Relaxed surfaces of N3Sc8B8Cl (P3m1)

Miller indices refer to the conventional cell with roughly a = 3.2 Å, c = 25.7 Å. A slab's termination, or an adsorbate's site, needn't be the most stable one. Unless it was free, the lattice is the bulk crystal's, which may come from another functional.

A (0001) slab (8 B, 1 Cl, 3 N and 8 Sc atoms), relaxed in r2SCAN with the first 12 atoms held:
20
Lattice="3.1713 0 0 -1.5857 2.7465 0 0 0 38.5683" pbc="T T F"
B 1.586 0.915 12.584
B 0 1.831 12.618
Sc 0 0 14.44
N 1.586 0.915 15.681
Sc 0 1.831 17.012
N 0 0 18.296
Sc 1.586 0.915 19.58
N 0 1.831 20.91
Sc 0 0 22.152
B 1.586 0.915 23.973
B 0 1.831 24.008
Sc 0 0 25.721
Sc 0 0 7.373
B 1.586 0.915 9.082
B 0 1.831 9.08
Sc 0 0 10.873
B 1.586 0.915 27.532
B 0 1.831 27.493
Sc 0 0 29.191
Cl 0 1.831 30.926

A (10-10) slab (32 B, 4 Cl, 12 N and 32 Sc atoms), relaxed in r2SCAN with the first 46 atoms held:
80
Lattice="3.1713 0 0 0 25.6437 0 0 0 29.5478" pbc="T T F"
Sc 1.586 1.284 12.027
B 1.586 5.677 12.027
B 1.586 9.234 12.027
B 1.586 16.413 12.027
B 1.586 19.931 12.027
N 1.586 23.029 12.027
N 0 0 12.943
Sc 0 3.856 12.943
Sc 0 7.424 12.943
Sc 0 10.848 12.943
Sc 0 14.797 12.943
Sc 0 18.22 12.943
Sc 0 21.788 12.943
N 1.586 2.614 13.858
B 1.586 5.711 13.858
B 1.586 9.197 13.858
Cl 1.586 12.822 13.858
B 1.586 16.442 13.858
B 1.586 19.966 13.858
Sc 1.586 24.359 13.858
Sc 0 1.284 14.774
B 0 5.677 14.774
B 0 9.234 14.774
B 0 16.413 14.774
B 0 19.931 14.774
N 0 23.029 14.774
N 1.586 0 15.689
Sc 1.586 3.856 15.689
Sc 1.586 7.424 15.689
Sc 1.586 10.848 15.689
Sc 1.586 14.797 15.689
Sc 1.586 18.22 15.689
Sc 1.586 21.788 15.689
N 0 2.614 16.605
B 0 5.711 16.605
B 0 9.197 16.605
Cl 0 12.822 16.605
B 0 16.442 16.605
B 0 19.966 16.605
Sc 0 24.359 16.605
Sc 1.586 1.284 17.52
B 1.586 5.677 17.52
B 1.586 9.234 17.52
B 1.586 16.413 17.52
B 1.586 19.931 17.52
N 1.586 23.029 17.52
Sc 0 3.863 7.62
N 1.586 2.619 8.388
B 1.586 5.543 8.542
B 0 5.663 9.287
Sc 0 1.27 9.357
N 1.586 0.015 10.217
Sc 1.586 7.478 10.195
Sc 1.586 3.851 10.28
N 0 2.571 11.097
B 0 5.742 11.142
Sc 0 24.339 11.159
B 0 9.085 11.287
B 0 16.444 11.485
B 0 19.933 11.501
Sc 0 10.873 18.385
Sc 0 18.194 18.433
Sc 0 21.738 18.388
N 0 25.598 18.438
Sc 0 7.321 18.49
Sc 0 14.773 18.467
B 1.586 9.258 19.345
B 1.586 19.993 19.329
Sc 1.586 24.326 19.267
B 1.586 16.436 19.372
Cl 1.586 12.816 19.481
B 0 9.425 20.166
B 0 16.384 20.25
B 0 19.884 20.197
N 0 22.979 20.279
Sc 1.586 21.767 20.995
Sc 1.586 18.244 21.076
Sc 1.586 14.832 21.234
Sc 1.586 10.692 21.254
Cl 0 12.824 22.409
